Relaxed structures: P42/mnm MoO2(100) on C2/m Ga2O3(100)

4 cells of MoO2(100) on 3 of Ga2O3(100), with [01-1] along [001]; the film is strained by +4.1% and −4.3% in the plane and +0.1% along its normal. The learned potential PET-MAD placed the film on the substrate, for up to three pairs of terminations. DFT then relaxed up to 6 Å on each side of the interface, with the rest of the substrate held and the rest of the film rigid, and the same atoms of each slab alone.

The interface (48 Ga, 20 Mo and 112 O atoms), relaxed in r2SCAN+rVV10:
180
Lattice="0 5.807 0 -9.119 0 0 0 0 50.4" pbc="T T F"
O -7.601 1.219 6.846
O -4.562 1.219 6.846
O -1.522 1.219 6.846
O -7.599 4.522 6.865
O -4.56 4.522 6.865
O -1.52 4.522 6.865
Ga -6.081 5.777 7.123
Ga -3.042 5.777 7.123
Ga -0.002 5.777 7.123
Ga -7.6 2.866 7.724
Ga -4.56 2.866 7.724
Ga -1.52 2.866 7.724
O -6.08 2.854 8.786
O -3.04 2.854 8.786
O -0.001 2.854 8.786
O -6.079 5.8 9.014
O -3.04 5.8 9.014
O 0 5.8 9.014
Ga -7.599 5.769 10.029
Ga -4.559 5.769 10.029
Ga -1.52 5.769 10.029
Ga -6.081 2.958 10.735
Ga -3.042 2.958 10.735
Ga -0.002 2.958 10.735
O -7.6 1.573 10.939
O -4.561 1.573 10.939
O -1.521 1.573 10.939
O -7.601 4.153 10.87
O -4.561 4.153 10.87
O -1.522 4.153 10.87
O -6.079 0.141 12.846
O -3.04 0.141 12.846
O 0 0.141 12.846
O -6.079 2.749 12.758
O -3.04 2.749 12.758
O 0 2.749 12.758
Ga -7.599 1.353 12.926
Ga -4.559 1.353 12.926
Ga -1.52 1.353 12.926
Ga -6.079 4.341 13.734
Ga -3.04 4.341 13.734
Ga 0 4.341 13.734
O -7.599 4.299 14.773
O -4.559 4.299 14.773
O -1.52 4.299 14.773
O -7.599 1.485 14.856
O -4.559 1.485 14.856
O -1.52 1.485 14.856
Ga -6.079 1.442 15.895
Ga -3.04 1.442 15.895
Ga 0 1.442 15.895
Ga -7.599 4.431 16.703
Ga -4.559 4.431 16.703
Ga -1.52 4.431 16.703
O -6.079 5.643 16.783
O -3.04 5.643 16.783
O 0 5.643 16.783
O -6.079 3.035 16.871
O -3.04 3.035 16.871
O 0 3.035 16.871
O -7.599 4.206 18.699
O -4.559 4.206 18.699
O -1.52 4.206 18.699
O -7.599 1.599 18.788
O -4.559 1.599 18.788
O -1.52 1.599 18.788
Ga -6.079 2.811 18.867
Ga -3.04 2.811 18.867
Ga 0 2.811 18.867
Ga -7.599 5.799 19.675
Ga -4.559 5.799 19.675
Ga -1.52 5.799 19.675
O -6.079 5.756 20.714
O -3.04 5.756 20.714
O 0 5.756 20.714
O -6.079 2.943 20.798
O -3.04 2.943 20.798
O 0 2.943 20.798
Ga -7.599 2.9 21.837
Ga -4.559 2.9 21.837
Ga -1.52 2.9 21.837
Ga -6.079 0.081 22.644
Ga -3.04 0.081 22.644
Ga 0 0.081 22.644
O -7.599 1.293 22.724
O -4.559 1.293 22.724
O -1.52 1.293 22.724
O -7.599 4.492 22.812
O -4.559 4.492 22.812
O -1.52 4.492 22.812
O -9.116 5.662 24.631
O -6.082 5.667 24.637
O -3.042 5.667 24.634
O -6.078 3.081 24.714
O -3.043 3.085 24.7
O 0 3.081 24.698
Ga -7.601 4.277 24.818
Ga -4.559 4.283 24.819
Ga -1.52 4.279 24.823
Ga -9.107 1.466 25.541
Ga -3.056 1.474 25.549
Ga -6.08 1.467 25.566
O -1.519 1.428 26.537
O -7.601 1.442 26.58
O -4.563 1.422 26.584
O -7.612 4.382 26.764
O -4.552 4.387 26.763
O -1.519 4.388 26.77
Ga -6.081 4.362 27.794
Ga -3.038 4.381 27.828
Ga -0.005 4.361 27.832
Ga -1.52 1.46 28.41
Ga -7.596 1.45 28.487
Ga -4.569 1.463 28.497
O -3.048 2.691 28.6
O -6.061 0.184 28.695
O 0 0.224 28.656
O -6.109 2.73 28.692
O -0.014 2.724 28.731
O -3.022 0.195 28.758
O -4.693 1.832 30.925
O -2.454 3.496 31.036
O -0.195 4.812 31.014
O -7.218 0.82 31.082
Mo -5.738 1.077 32.326
Mo -3.408 2.394 32.281
Mo -8.007 5.331 32.286
Mo -1.174 3.94 32.39
O -3.96 0.616 33.039
O -1.628 2.109 33.042
O -8.51 3.5 33.029
O -6.179 5.054 32.971
O -8.533 0.638 33.639
O -6.309 2.267 33.649
O -3.989 3.572 33.579
O -1.767 5.167 33.677
Mo -1.063 1.072 34.706
Mo -8.108 2.342 34.693
Mo -5.626 3.982 34.676
Mo -3.562 5.247 34.685
O -2.851 1.19 35.622
O -7.413 4.1 35.608
O -0.616 2.732 35.709
O -5.189 5.638 35.7
O -7.437 1.226 36.095
O -5.125 2.725 36.067
O -2.879 4.128 36.085
O -0.57 5.624 36.086
Mo -5.724 1.023 37.122
Mo -3.444 2.475 37.122
Mo -1.165 3.927 37.122
Mo -8.004 5.378 37.122
O -4.035 0.824 38.206
O -1.755 2.276 38.206
O -8.595 3.728 38.206
O -6.315 5.179 38.206
O -8.573 0.828 38.545
O -6.293 2.28 38.545
O -4.013 3.732 38.545
O -1.734 5.183 38.545
Mo -1.159 1.043 39.54
Mo -7.999 2.494 39.54
Mo -5.719 3.946 39.54
Mo -3.439 5.398 39.54
O -2.837 1.232 40.702
O -0.557 2.684 40.702
O -7.396 4.136 40.702
O -5.116 5.588 40.702
O -7.463 1.289 41.11
O -5.183 2.741 41.11
O -2.903 4.192 41.11
O -0.623 5.644 41.11
Mo -5.723 1.004 41.959
Mo -3.444 2.456 41.959
Mo -1.164 3.908 41.959
Mo -8.003 5.36 41.959
O -6.758 0.125 43.298
O -4.478 1.577 43.298
O -2.198 3.029 43.298
O -9.037 4.481 43.298

The strained slab of P42/mnm MoO2(100) alone (20 Mo and 40 O atoms), relaxed in r2SCAN+rVV10:
60
Lattice="0 5.807 0 -9.119 0 0 0 0 25.6" pbc="T T F"
O -7.017 0.467 6.703
O -4.755 1.862 6.695
O -2.457 3.37 6.702
O -0.195 4.765 6.695
Mo -3.401 2.312 7.997
Mo -7.961 5.215 7.997
Mo -5.724 0.945 8.057
Mo -1.165 3.848 8.057
O -3.946 0.516 8.74
O -1.594 2.008 8.706
O -8.506 3.419 8.74
O -6.153 4.912 8.706
O -8.521 0.564 9.308
O -3.962 3.468 9.307
O -6.317 2.161 9.357
O -1.757 5.064 9.357
Mo -1.05 0.972 10.396
Mo -8.101 2.241 10.403
Mo -5.61 3.875 10.395
Mo -3.541 5.144 10.403
O -2.836 1.089 11.326
O -7.395 3.992 11.326
O -0.614 2.629 11.412
O -5.173 5.532 11.412
O -7.426 1.123 11.801
O -5.113 2.618 11.781
O -2.866 4.027 11.801
O -0.554 5.521 11.781
Mo -5.711 0.92 12.831
Mo -3.431 2.372 12.831
Mo -1.151 3.824 12.831
Mo -7.99 5.276 12.831
O -4.022 0.722 13.915
O -1.742 2.173 13.915
O -8.581 3.625 13.915
O -6.301 5.077 13.915
O -8.559 0.725 14.254
O -6.28 2.177 14.254
O -4 3.629 14.254
O -1.72 5.08 14.254
Mo -1.146 0.94 15.25
Mo -7.985 2.392 15.25
Mo -5.705 3.843 15.25
Mo -3.426 5.295 15.25
O -2.823 1.13 16.411
O -0.544 2.581 16.411
O -7.383 4.033 16.411
O -5.103 5.485 16.411
O -7.449 1.186 16.82
O -5.169 2.638 16.82
O -2.89 4.09 16.82
O -0.61 5.541 16.82
Mo -5.71 0.902 17.668
Mo -3.43 2.353 17.668
Mo -1.151 3.805 17.668
Mo -7.99 5.257 17.668
O -6.744 0.023 19.007
O -4.465 1.474 19.007
O -2.185 2.926 19.007
O -9.024 4.378 19.007
